Relaxed structures from a DFT study of the bcc Mo(110) / C2/m Al8Mo3(010) junction

They can include metastable forms and reference structures, such as a clean host or a free molecule. Learned potentials proposed many of the starting structures, and made any amorphous part.

The stack (Al112Mo171), relaxed in r2SCAN under constraints:
283
Lattice="10.1796 0 0 -3.5366 17.8432 0 0 0 36" pbc="T T F"
Mo 6.392 0.343 6.5
Mo 8.997 1.029 6.5
Mo 1.422 1.716 6.5
Mo 4.026 2.402 6.5
Mo 6.631 3.088 6.5
Mo 9.236 3.775 6.5
Mo 1.661 4.461 6.5
Mo 4.265 5.147 6.5
Mo 6.87 5.833 6.5
Mo -0.705 6.52 6.5
Mo 1.9 7.206 6.5
Mo 4.504 7.892 6.5
Mo 7.109 8.578 6.5
Mo -0.466 9.265 6.5
Mo 2.139 9.951 6.5
Mo 4.743 10.637 6.5
Mo 7.348 11.324 6.5
Mo -0.227 12.01 6.5
Mo 2.378 12.696 6.5
Mo 4.982 13.382 6.5
Mo -2.593 14.069 6.5
Mo 0.012 14.755 6.5
Mo 2.617 15.441 6.5
Mo 5.221 16.128 6.5
Mo -2.354 16.814 6.5
Mo 0.251 17.5 6.5
Mo 0 0 8.732
Mo 2.605 0.686 8.732
Mo 5.209 1.373 8.732
Mo 7.814 2.059 8.732
Mo 0.239 2.745 8.732
Mo 2.844 3.431 8.732
Mo 5.448 4.118 8.732
Mo 8.053 4.804 8.732
Mo 0.478 5.49 8.732
Mo 3.083 6.176 8.732
Mo 5.687 6.863 8.732
Mo 8.292 7.549 8.732
Mo 0.717 8.235 8.732
Mo 3.321 8.922 8.732
Mo 5.926 9.608 8.732
Mo -1.649 10.294 8.732
Mo 0.956 10.98 8.732
Mo 3.56 11.667 8.732
Mo 6.165 12.353 8.732
Mo -1.41 13.039 8.732
Mo 1.195 13.726 8.732
Mo 3.799 14.412 8.732
Mo 6.404 15.098 8.732
Mo -1.171 15.784 8.732
Mo 1.434 16.471 8.732
Mo 4.038 17.157 8.732
Mo -0.224 12.004 10.946
Mo 0.009 14.752 10.949
Mo 6.393 0.347 10.966
Mo 8.995 1.031 10.965
Mo 1.411 1.717 10.959
Mo 4.022 2.404 10.965
Mo 6.635 3.097 10.967
Mo 9.227 3.778 10.975
Mo 1.649 4.465 10.974
Mo 4.269 5.156 10.963
Mo 6.885 5.842 10.992
Mo -0.709 6.522 10.98
Mo 1.893 7.209 10.98
Mo 4.514 7.898 10.967
Mo 7.118 8.572 10.965
Mo -0.467 9.262 10.973
Mo 2.138 9.946 10.957
Mo 4.754 10.638 10.953
Mo 7.358 11.307 10.971
Mo 2.382 12.686 10.964
Mo 4.99 13.377 10.956
Mo -2.59 14.062 10.963
Mo 2.61 15.442 10.954
Mo 5.22 16.125 10.962
Mo -2.362 16.813 10.965
Mo 0.238 17.5 10.958
Mo 2.814 3.441 13.149
Mo 0.015 0.012 13.22
Mo 2.592 0.662 13.206
Mo 5.196 1.362 13.155
Mo 7.817 2.06 13.219
Mo 0.208 2.738 13.219
Mo 5.449 4.15 13.2
Mo 0.43 5.495 13.216
Mo 3.104 6.186 13.169
Mo 5.739 6.859 13.204
Mo 0.732 8.224 13.224
Mo 3.371 8.935 13.162
Mo 5.954 9.626 13.197
Mo -1.615 10.29 13.204
Mo 0.964 10.965 13.195
Mo 3.559 11.655 13.181
Mo 6.145 12.349 13.186
Mo -1.416 13.006 13.158
Mo 1.188 13.702 13.156
Mo 3.773 14.414 13.168
Mo 6.412 15.117 13.171
Mo -1.198 15.783 13.195
Mo 1.397 16.471 13.17
Mo 4.04 17.152 13.183
Mo 8.051 4.825 13.262
Mo 8.323 7.567 13.278
Mo 3.955 2.464 15.293
Mo 1.557 4.546 15.338
Mo 4.283 5.115 15.334
Mo 1.941 7.223 15.301
Mo 4.629 7.917 15.326
Mo 4.987 13.448 15.309
Mo -0.002 14.642 15.281
Mo 2.486 15.499 15.329
Mo 5.196 16.1 15.305
Mo 6.403 0.35 15.388
Mo 1.409 1.761 15.429
Mo 6.655 2.991 15.359
Mo 7.125 8.685 15.395
Mo 2.171 9.855 15.353
Mo 7.358 11.351 15.435
Mo 2.433 12.71 15.435
Mo -2.513 13.932 15.365
Mo 0.174 17.582 15.433
Mo 9.042 0.94 15.5
Mo 9.199 3.762 15.519
Mo 4.678 10.674 15.494
Mo -0.115 11.883 15.454
Mo -2.344 16.701 15.519
Mo 6.883 5.81 15.624
Mo -0.754 6.698 15.568
Al -0.201 9.202 17.063
Al 3.37 8.592 17.514
Al 3.594 15.001 17.521
Mo 7.652 1.416 17.632
Mo 0.307 2.9 17.599
Al 2.778 4.412 17.618
Al 4.943 6.365 17.595
Al 1.099 6.523 17.622
Mo 6.09 10.031 17.589
Mo 1.979 11.053 17.635
Mo -1.568 11.941 17.621
Al 0.884 13.535 17.565
Al -0.644 15.806 17.551
Al 1.861 17.354 17.645
Al 1.68 0.416 17.679
Mo 4.069 1.991 17.737
Al 6.254 3.857 17.714
Al 4.616 12.472 17.682
Al 8.773 5.218 17.816
Al 7.575 7.638 17.799
Al 6.91 14.331 17.821
Al 5.818 16.88 17.787
Al 1.575 8.943 19.385
Al 4.028 10.526 19.376
Al 3.514 0.004 19.499
Al 5.883 1.684 19.517
Al 2.121 2.444 19.475
Mo 6.695 5.71 19.535
Mo -0.555 7.315 19.485
Al 5.509 8.177 19.497
Al 8.023 9.784 19.504
Al 0.221 11.342 19.462
Al 2.694 13.026 19.463
Al -1.155 13.838 19.485
Mo 1.357 15.444 19.531
Mo -2.324 16.316 19.521
Al 3.781 17.116 19.506
Al 9.752 0.936 19.584
Al 8.363 3.247 19.592
Al 4.467 4.106 19.562
Al 0.666 4.83 19.553
Mo 3.056 6.531 19.555
Al 6.607 12.138 19.57
Mo 4.97 14.613 19.576
Al 1.527 0.407 21.324
Mo 7.612 1.243 21.347
Mo 0.347 2.893 21.324
Al 8.834 5.361 21.311
Al 4.958 6.192 21.337
Al 1.182 6.906 21.312
Al 7.499 7.707 21.306
Al 3.536 8.566 21.282
Al -0.272 9.313 21.311
Mo 5.816 10.143 21.28
Mo 2.166 10.982 21.298
Mo -1.451 11.82 21.314
Al 4.639 12.618 21.299
Al 0.803 13.411 21.299
Al 7.072 14.276 21.328
Al 3.204 15.078 21.328
Al -0.565 15.806 21.312
Al 5.736 16.634 21.328
Al 1.838 17.469 21.336
Mo 3.975 2.061 21.358
Al 6.433 3.74 21.351
Al 2.58 4.503 21.351
Al 3.459 0.037 23.145
Al 9.723 0.886 23.124
Al 5.858 1.708 23.146
Al 2.077 2.418 23.143
Al 8.398 3.244 23.128
Al 0.58 4.86 23.131
Mo 6.716 5.695 23.14
Mo 3.072 6.531 23.146
Mo -0.562 7.365 23.133
Al 5.563 8.205 23.118
Al 1.68 8.968 23.14
Al 7.945 9.808 23.11
Al 4.077 10.621 23.113
Al 0.298 11.34 23.127
Al 6.612 12.161 23.112
Al 2.699 13.001 23.134
Al -1.18 13.779 23.127
Mo 4.95 14.599 23.138
Mo 1.312 15.442 23.142
Mo -2.321 16.289 23.134
Al 3.813 17.113 23.138
Al 4.476 4.09 23.151
Al 1.463 0.397 24.942
Mo 7.595 1.221 24.942
Mo 3.962 2.064 24.942
Mo 0.329 2.908 24.942
Al 6.462 3.732 24.942
Al 2.566 4.497 24.942
Al 8.828 5.349 24.942
Al 4.976 6.174 24.942
Al 1.18 6.877 24.942
Al 7.507 7.702 24.942
Al 3.59 8.554 24.942
Al -0.306 9.319 24.942
Mo 5.827 10.143 24.942
Mo 2.194 10.986 24.942
Mo -1.439 11.829 24.942
Al 4.693 12.653 24.942
Al 0.797 13.418 24.942
Al 7.06 14.27 24.942
Al 3.208 15.096 24.942
Al -0.588 15.798 24.942
Al 5.739 16.623 24.942
Al 1.822 17.476 24.942
Al 3.45 0.036 26.752
Al 9.713 0.888 26.752
Al 5.86 1.713 26.752
Al 2.064 2.416 26.752
Al 8.391 3.241 26.752
Al 4.474 4.093 26.752
Al 0.578 4.858 26.752
Mo 6.711 5.682 26.752
Mo 3.078 6.525 26.752
Mo -0.555 7.369 26.752
Al 5.578 8.192 26.752
Al 1.682 8.957 26.752
Al 7.944 9.81 26.752
Al 4.092 10.635 26.752
Al 0.296 11.337 26.752
Al 6.623 12.163 26.752
Al 2.706 13.015 26.752
Al -1.19 13.78 26.752
Mo 4.943 14.604 26.752
Mo 1.31 15.447 26.752
Mo -2.323 16.29 26.752
Al 3.809 17.114 26.752
Al 1.463 0.397 28.562
Mo 7.595 1.221 28.562
Mo 3.962 2.064 28.562
Mo 0.329 2.908 28.562
Al 6.462 3.732 28.562
Al 2.566 4.497 28.562
Al 8.828 5.349 28.562
Al 4.976 6.174 28.562
Al 1.18 6.876 28.562
Al 7.507 7.702 28.562
Al 3.59 8.554 28.562
Al -0.306 9.319 28.562
Mo 5.827 10.143 28.562
Mo 2.194 10.986 28.562
Mo -1.439 11.829 28.562
Al 4.693 12.653 28.562
Al 0.797 13.418 28.562
Al 7.06 14.27 28.562
Al 3.208 15.096 28.562
Al -0.588 15.798 28.562
Al 5.739 16.623 28.562
Al 1.822 17.476 28.562

The stack (Al112Mo170), relaxed in r2SCAN under constraints:
282
Lattice="10.1796 0 0 -3.5366 17.8432 0 0 0 36" pbc="T T F"
Mo 6.392 0.343 6.5
Mo 8.997 1.029 6.5
Mo 1.422 1.716 6.5
Mo 4.026 2.402 6.5
Mo 6.631 3.088 6.5
Mo 9.236 3.775 6.5
Mo 1.661 4.461 6.5
Mo 4.265 5.147 6.5
Mo 6.87 5.833 6.5
Mo -0.705 6.52 6.5
Mo 1.9 7.206 6.5
Mo 4.504 7.892 6.5
Mo 7.109 8.578 6.5
Mo -0.466 9.265 6.5
Mo 2.139 9.951 6.5
Mo 4.743 10.637 6.5
Mo 7.348 11.324 6.5
Mo -0.227 12.01 6.5
Mo 2.378 12.696 6.5
Mo 4.982 13.382 6.5
Mo -2.593 14.069 6.5
Mo 0.012 14.755 6.5
Mo 2.617 15.441 6.5
Mo 5.221 16.128 6.5
Mo -2.354 16.814 6.5
Mo 0.251 17.5 6.5
Mo 0 0 8.732
Mo 2.605 0.686 8.732
Mo 5.209 1.373 8.732
Mo 7.814 2.059 8.732
Mo 0.239 2.745 8.732
Mo 2.844 3.431 8.732
Mo 5.448 4.118 8.732
Mo 8.053 4.804 8.732
Mo 0.478 5.49 8.732
Mo 3.083 6.176 8.732
Mo 5.687 6.863 8.732
Mo 8.292 7.549 8.732
Mo 0.717 8.235 8.732
Mo 3.321 8.922 8.732
Mo 5.926 9.608 8.732
Mo -1.649 10.294 8.732
Mo 0.956 10.98 8.732
Mo 3.56 11.667 8.732
Mo 6.165 12.353 8.732
Mo -1.41 13.039 8.732
Mo 1.195 13.726 8.732
Mo 3.799 14.412 8.732
Mo 6.404 15.098 8.732
Mo -1.171 15.784 8.732
Mo 1.434 16.471 8.732
Mo 4.038 17.157 8.732
Mo 7.104 8.581 10.932
Mo 6.396 0.344 10.956
Mo 9.012 1.038 10.954
Mo 1.422 1.73 10.968
Mo 4.031 2.414 10.957
Mo 6.652 3.094 10.951
Mo 9.242 3.789 10.976
Mo 1.66 4.475 10.981
Mo 4.28 5.159 10.957
Mo 6.884 5.847 10.959
Mo -0.697 6.519 10.959
Mo 1.902 7.204 10.966
Mo 4.506 7.893 10.962
Mo -0.473 9.263 10.957
Mo 2.127 9.938 10.955
Mo 4.738 10.636 10.955
Mo 7.35 11.326 10.969
Mo -0.244 11.996 10.968
Mo 2.352 12.676 10.964
Mo 4.983 13.373 10.974
Mo -2.593 14.057 10.984
Mo -0.016 14.741 10.986
Mo 2.6 15.425 10.959
Mo 5.228 16.124 10.967
Mo -2.346 16.814 10.97
Mo 0.244 17.5 10.959
Mo 5.243 1.389 13.145
Mo 5.899 9.643 13.134
Mo 3.474 11.661 13.146
Mo 3.756 14.393 13.149
Mo 4.068 17.151 13.13
Mo 0.024 0.014 13.2
Mo 2.606 0.706 13.192
Mo 7.838 2.086 13.197
Mo 0.23 2.769 13.221
Mo 2.877 3.456 13.195
Mo 5.512 4.131 13.166
Mo 8.086 4.842 13.225
Mo 0.476 5.487 13.23
Mo 3.144 6.167 13.183
Mo 5.727 6.908 13.215
Mo 8.306 7.587 13.184
Mo 0.776 8.197 13.178
Mo 3.332 8.915 13.188
Mo -1.658 10.253 13.202
Mo 0.887 10.902 13.217
Mo 6.14 12.354 13.231
Mo 1.085 13.695 13.196
Mo 6.44 15.091 13.201
Mo 1.417 16.434 13.179
Mo -1.466 13.001 13.286
Mo -1.185 15.768 13.251
Mo 6.445 0.225 15.278
Mo 4.09 2.365 15.339
Mo 1.828 4.409 15.346
Mo 1.994 7.009 15.342
Mo 4.599 10.801 15.334
Mo 2.13 12.689 15.302
Mo 4.903 13.392 15.271
Mo 2.583 15.431 15.256
Mo 5.306 16.05 15.308
Mo 0.223 17.624 15.32
Mo 8.949 1.047 15.402
Mo 1.305 1.829 15.443
Mo 6.75 3.083 15.428
Mo 4.692 5.104 15.371
Mo 7.674 6.617 15.42
Mo 4.517 7.922 15.384
Mo -0.36 8.721 15.45
Mo -0.455 11.739 15.446
Mo 6.962 9.135 15.462
Mo 2.154 9.91 15.457
Mo -2.354 16.888 15.481
Mo 9.2 4.049 15.57
Mo -2.565 13.934 15.575
Mo -0.066 14.839 15.591
Al 6.908 11.58 17.152
Al -0.32 6.438 17.291
Al 7.256 4.893 17.414
Al 3.415 5.829 17.446
Al 5.997 7.318 17.504
Mo -1.771 9.039 17.544
Mo 0.687 10.666 17.532
Al 3.402 12.155 17.49
Al 3.985 16.377 17.519
Mo 2.701 1.556 17.583
Al 8.649 2.474 17.626
Al 4.915 3.355 17.608
Al 2.063 8.235 17.621
Mo 4.711 9.708 17.629
Al 5.663 14.247 17.57
Al 1.834 14.377 17.559
Mo 6.504 17.81 17.556
Mo 6.223 0.959 17.664
Al -0.785 13.081 17.738
Al 0.449 16.909 17.717
Al 0.919 3.928 17.757
Al -2.003 15.485 17.793
Al 7.98 6.971 19.335
Al 2.709 10.203 19.332
Al 8.185 0.462 19.391
Al 6.808 2.923 19.435
Al 2.986 3.666 19.407
Mo 9.076 4.49 19.377
Mo 5.413 5.33 19.417
Mo 1.759 6.164 19.382
Al 4.082 7.751 19.375
Al 6.556 9.466 19.377
Al 5.168 11.816 19.359
Al 1.266 12.572 19.442
Mo 7.328 13.436 19.431
Al 4.428 1.232 19.467
Al 0.568 1.968 19.485
Al 0.155 8.615 19.5
Al -1.236 11.015 19.481
Mo 3.709 14.24 19.499
Mo 0.084 15.038 19.48
Al 6.099 15.924 19.499
Al 2.314 16.66 19.486
Al -1.594 17.517 19.523
Mo 9.962 0.04 21.243
Al 8.791 2.534 21.224
Al 4.931 3.315 21.249
Al 1.019 4.146 21.224
Al 7.347 4.995 21.206
Al 3.545 5.706 21.21
Al -0.313 6.5 21.236
Al 5.979 7.365 21.19
Al 2.118 8.134 21.21
Mo 8.222 8.949 21.233
Mo 4.596 9.778 21.228
Mo 0.953 10.622 21.224
Al 3.227 12.2 21.224
Al -2.058 15.405 21.246
Mo 6.336 0.873 21.277
Mo 2.69 1.703 21.263
Al 7.04 11.455 21.257
Al -0.728 13.063 21.251
Al 5.585 13.861 21.25
Al 1.818 14.58 21.275
Al 4.188 16.27 21.285
Al 0.337 17.03 21.278
Al 0.58 2.051 23.041
Al 2.954 3.67 23.048
Mo 9.09 4.489 23.041
Mo 5.454 5.333 23.044
Mo 1.817 6.171 23.041
Al 7.945 6.993 23.044
Al 4.073 7.762 23.041
Al 0.158 8.607 23.03
Al 6.467 9.419 23.047
Al 2.692 10.14 23.042
Al -1.173 10.958 23.039
Al 1.206 12.566 23.049
Al -1.629 17.535 23.048
Al 8.232 0.522 23.062
Al 4.448 1.23 23.064
Al 6.849 2.901 23.052
Al 5.087 11.798 23.069
Mo 7.33 13.407 23.061
Mo 3.698 14.241 23.073
Mo 0.054 15.081 23.064
Al 6.191 15.915 23.054
Al 2.293 16.688 23.077
Mo 9.976 0.022 24.86
Mo 6.343 0.866 24.86
Mo 2.71 1.709 24.86
Al 8.842 2.533 24.86
Al 4.946 3.298 24.86
Al 1.029 4.15 24.86
Al 7.356 4.975 24.86
Al 3.561 5.678 24.86
Al -0.292 6.503 24.86
Al 5.971 7.355 24.86
Al 2.075 8.12 24.86
Mo 8.207 8.944 24.86
Mo 4.574 9.787 24.86
Mo 0.942 10.63 24.86
Al 7.074 11.454 24.86
Al 3.178 12.219 24.86
Al -0.739 13.072 24.86
Al 5.588 13.897 24.86
Al 1.792 14.599 24.86
Al -2.06 15.424 24.86
Al 4.203 16.277 24.86
Al 0.307 17.042 24.86
Al 8.241 0.514 26.67
Al 4.445 1.217 26.67
Al 0.592 2.042 26.67
Al 6.855 2.894 26.67
Al 2.959 3.659 26.67
Mo 9.092 4.483 26.67
Mo 5.459 5.326 26.67
Mo 1.826 6.17 26.67
Al 7.958 6.993 26.67
Al 4.062 7.758 26.67
Al 0.145 8.611 26.67
Al 6.472 9.436 26.67
Al 2.677 10.138 26.67
Al -1.176 10.964 26.67
Al 5.087 11.816 26.67
Al 1.191 12.581 26.67
Mo 7.323 13.405 26.67
Mo 3.69 14.248 26.67
Mo 0.057 15.091 26.67
Al 6.19 15.915 26.67
Al 2.294 16.68 26.67
Al -1.623 17.532 26.67
Mo 9.976 0.022 28.48
Mo 6.343 0.866 28.48
Mo 2.71 1.709 28.48
Al 8.842 2.533 28.48
Al 4.946 3.298 28.48
Al 1.029 4.15 28.48
Al 7.356 4.975 28.48
Al 3.561 5.678 28.48
Al -0.292 6.503 28.48
Al 5.971 7.355 28.48
Al 2.075 8.12 28.48
Mo 8.207 8.944 28.48
Mo 4.574 9.787 28.48
Mo 0.942 10.63 28.48
Al 7.074 11.454 28.48
Al 3.178 12.219 28.48
Al -0.739 13.072 28.48
Al 5.588 13.897 28.48
Al 1.792 14.599 28.48
Al -2.06 15.424 28.48
Al 4.203 16.277 28.48
Al 0.307 17.042 28.48

The stack (Al112Mo172, net moment 2.6 μB), relaxed in r2SCAN under constraints:
284
Lattice="10.1796 0 0 -3.5366 17.8432 0 0 0 36" pbc="T T F"
Mo 6.392 0.343 6.5
Mo 8.997 1.029 6.5
Mo 1.422 1.716 6.5
Mo 4.026 2.402 6.5
Mo 6.631 3.088 6.5
Mo 9.236 3.775 6.5
Mo 1.661 4.461 6.5
Mo 4.265 5.147 6.5
Mo 6.87 5.833 6.5
Mo -0.705 6.52 6.5
Mo 1.9 7.206 6.5
Mo 4.504 7.892 6.5
Mo 7.109 8.578 6.5
Mo -0.466 9.265 6.5
Mo 2.139 9.951 6.5
Mo 4.743 10.637 6.5
Mo 7.348 11.324 6.5
Mo -0.227 12.01 6.5
Mo 2.378 12.696 6.5
Mo 4.982 13.382 6.5
Mo -2.593 14.069 6.5
Mo 0.012 14.755 6.5
Mo 2.617 15.441 6.5
Mo 5.221 16.128 6.5
Mo -2.354 16.814 6.5
Mo 0.251 17.5 6.5
Mo 0 0 8.732
Mo 2.605 0.686 8.732
Mo 5.209 1.373 8.732
Mo 7.814 2.059 8.732
Mo 0.239 2.745 8.732
Mo 2.844 3.431 8.732
Mo 5.448 4.118 8.732
Mo 8.053 4.804 8.732
Mo 0.478 5.49 8.732
Mo 3.083 6.176 8.732
Mo 5.687 6.863 8.732
Mo 8.292 7.549 8.732
Mo 0.717 8.235 8.732
Mo 3.321 8.922 8.732
Mo 5.926 9.608 8.732
Mo -1.649 10.294 8.732
Mo 0.956 10.98 8.732
Mo 3.56 11.667 8.732
Mo 6.165 12.353 8.732
Mo -1.41 13.039 8.732
Mo 1.195 13.726 8.732
Mo 3.799 14.412 8.732
Mo 6.404 15.098 8.732
Mo -1.171 15.784 8.732
Mo 1.434 16.471 8.732
Mo 4.038 17.157 8.732
Mo 2.139 9.953 10.949
Mo 6.398 0.342 10.985
Mo 8.989 1.032 10.983
Mo 1.417 1.713 10.967
Mo 4.038 2.405 10.974
Mo 6.642 3.087 10.978
Mo 9.233 3.772 10.969
Mo 1.663 4.458 10.967
Mo 4.276 5.148 10.96
Mo 6.867 5.831 10.963
Mo -0.707 6.514 10.959
Mo 1.91 7.203 10.956
Mo 4.51 7.892 10.965
Mo 7.109 8.577 10.963
Mo -0.464 9.259 10.951
Mo 4.742 10.639 10.961
Mo 7.343 11.32 10.963
Mo -0.237 12.012 10.954
Mo 2.377 12.701 10.955
Mo 4.985 13.386 10.958
Mo -2.602 14.066 10.958
Mo 0.012 14.76 10.963
Mo 2.619 15.443 10.968
Mo 5.212 16.132 10.973
Mo -2.364 16.811 10.971
Mo 0.254 17.507 10.967
Mo 10.131 0 13.21
Mo 2.604 0.684 13.171
Mo 5.263 1.378 13.22
Mo 0.243 2.715 13.204
Mo 2.879 3.435 13.161
Mo 5.474 4.132 13.221
Mo 8.058 4.814 13.212
Mo 0.499 5.51 13.164
Mo 3.085 6.188 13.212
Mo 5.669 6.851 13.22
Mo 8.285 7.547 13.177
Mo 0.734 8.218 13.159
Mo 3.329 8.914 13.183
Mo 5.919 9.596 13.179
Mo -1.637 10.299 13.169
Mo 0.942 10.995 13.154
Mo 3.569 11.679 13.168
Mo 6.181 12.354 13.207
Mo -1.408 13.04 13.204
Mo 1.165 13.699 13.164
Mo 3.791 14.4 13.192
Mo 6.383 15.081 13.205
Mo -1.206 15.772 13.161
Mo 1.425 16.496 13.199
Mo 7.822 2.046 13.267
Mo 4.038 17.177 13.259
Mo 1.427 1.73 15.315
Mo 9.215 3.883 15.345
Mo 1.722 4.376 15.344
Mo 7.148 8.571 15.319
Mo -0.384 9.198 15.315
Mo 2.083 10.011 15.288
Mo 2.647 15.34 15.315
Mo -2.448 16.833 15.342
Mo 0.22 17.498 15.301
Mo 4.123 2.352 15.353
Mo -0.696 6.494 15.422
Mo 1.963 7.164 15.449
Mo 4.664 10.723 15.362
Mo 7.344 11.238 15.374
Mo -0.293 12.015 15.449
Mo 2.328 12.732 15.424
Mo -0.021 14.847 15.371
Mo 6.653 3.152 15.526
Mo 4.242 5.139 15.468
Mo 6.805 5.925 15.495
Mo 4.488 7.998 15.459
Mo 5.05 13.332 15.475
Mo -2.538 14.049 15.491
Mo 5.23 16.059 15.477
Mo 6.426 0.241 15.581
Mo 8.978 1.101 15.633
Al -1.372 9.913 17.535
Al 4.522 0.54 17.641
Al 0.72 0.634 17.629
Al 2.856 2.688 17.598
Mo 5.399 4.119 17.629
Al 0.28 7.577 17.639
Al 2.893 9.081 17.552
Al 1.343 11.407 17.606
Mo 6.364 14.894 17.62
Al -1.188 16.297 17.563
Mo 8.205 5.685 17.677
Al 4.029 6.615 17.705
Al -2.418 12.409 17.705
Mo 3.651 13.194 17.693
Mo 0.093 13.862 17.737
Al -0.608 3.218 17.767
Mo 1.584 5.117 17.752
Al 6.474 8.103 17.838
Al 2.309 15.709 17.803
Al 7.078 1.794 17.859
Al 5.409 10.71 17.863
Al 4.751 17.236 17.856
Al 3.55 4.623 19.491
Al 2.174 7.087 19.516
Al 8.541 7.813 19.522
Mo 0.814 9.484 19.548
Al 3.299 11.132 19.502
Al -0.537 11.883 19.504
Al 1.876 13.551 19.548
Al -1.898 14.367 19.467
Mo 2.602 0.56 19.62
Mo 9.16 1.359 19.58
Al 4.992 2.24 19.584
Al 1.21 2.979 19.587
Al 7.492 3.821 19.61
Al -0.214 5.399 19.552
Al 6.112 6.142 19.602
Mo 4.472 8.627 19.56
Mo 7.364 10.32 19.589
Al 5.719 12.804 19.589
Al 4.351 15.141 19.596
Al 0.447 15.991 19.574
Al 6.835 16.746 19.567
Mo 2.678 17.621 19.58
Al 4.154 6.678 21.348
Al 2.713 9.127 21.344
Al 7.678 12.295 21.342
Mo 6.504 14.78 21.345
Al 4.478 0.203 21.389
Al 0.715 0.916 21.39
Al 7.021 1.738 21.366
Al 3.088 2.592 21.395
Al 9.42 3.347 21.386
Mo 5.33 4.191 21.356
Mo 1.7 5.028 21.389
Mo 8.243 5.845 21.383
Al 0.308 7.458 21.363
Al 6.588 8.297 21.355
Al -1.057 9.842 21.355
Al 5.248 10.66 21.355
Al 1.343 11.506 21.354
Mo 3.596 13.111 21.374
Mo -0.044 13.94 21.376
Al 2.419 15.616 21.375
Al -1.433 16.373 21.386
Al 4.817 17.229 21.362
Mo 2.597 0.56 23.204
Mo 9.137 1.396 23.19
Al 5.094 2.234 23.18
Al 1.197 3.003 23.199
Al 7.459 3.847 23.171
Al 3.601 4.676 23.18
Al -0.182 5.381 23.184
Al 6.129 6.204 23.161
Al 2.218 7.051 23.182
Al 8.508 7.816 23.177
Mo 4.462 8.639 23.175
Mo 0.829 9.483 23.183
Mo 7.372 10.325 23.179
Al 3.325 11.146 23.173
Al -0.562 11.917 23.18
Al 5.708 12.76 23.16
Al 1.84 13.583 23.179
Al -1.946 14.29 23.174
Al 4.375 15.117 23.166
Al 0.459 15.96 23.194
Al 6.742 16.729 23.177
Mo 2.699 17.567 23.188
Al 4.495 0.209 24.989
Al 0.699 0.911 24.989
Al 7.026 1.737 24.989
Al 3.109 2.589 24.989
Al 9.392 3.354 24.989
Mo 5.345 4.178 24.989
Mo 1.713 5.021 24.989
Mo 8.259 5.864 24.989
Al 4.212 6.688 24.989
Al 0.316 7.453 24.989
Al 6.579 8.305 24.989
Al 2.726 9.131 24.989
Al -1.069 9.833 24.989
Al 5.258 10.658 24.989
Al 1.341 11.511 24.989
Al 7.624 12.276 24.989
Mo 3.577 13.099 24.989
Mo -0.056 13.943 24.989
Mo 6.491 14.786 24.989
Al 2.444 15.61 24.989
Al -1.452 16.375 24.989
Al 4.811 17.227 24.989
Mo 2.597 0.56 26.799
Mo 9.143 1.404 26.799
Al 5.096 2.227 26.799
Al 1.2 2.992 26.799
Al 7.463 3.845 26.799
Al 3.61 4.67 26.799
Al -0.185 5.372 26.799
Al 6.142 6.197 26.799
Al 2.225 7.05 26.799
Al 8.508 7.815 26.799
Mo 4.461 8.639 26.799
Mo 0.828 9.482 26.799
Mo 7.375 10.325 26.799
Al 3.328 11.149 26.799
Al -0.568 11.914 26.799
Al 5.695 12.766 26.799
Al 1.842 13.591 26.799
Al -1.954 14.294 26.799
Al 4.373 15.119 26.799
Al 0.457 15.971 26.799
Al 6.74 16.736 26.799
Mo 2.693 17.56 26.799
Al 4.495 0.209 28.61
Al 0.699 0.911 28.61
Al 7.026 1.737 28.61
Al 3.109 2.589 28.61
Al 9.392 3.354 28.61
Mo 5.345 4.178 28.61
Mo 1.713 5.021 28.61
Mo 8.259 5.864 28.61
Al 4.212 6.688 28.61
Al 0.316 7.453 28.61
Al 6.579 8.305 28.61
Al 2.726 9.131 28.61
Al -1.069 9.833 28.61
Al 5.258 10.658 28.61
Al 1.341 11.511 28.61
Al 7.624 12.276 28.61
Mo 3.577 13.099 28.61
Mo -0.056 13.943 28.61
Mo 6.491 14.786 28.61
Al 2.444 15.61 28.61
Al -1.452 16.375 28.61
Al 4.811 17.227 28.61
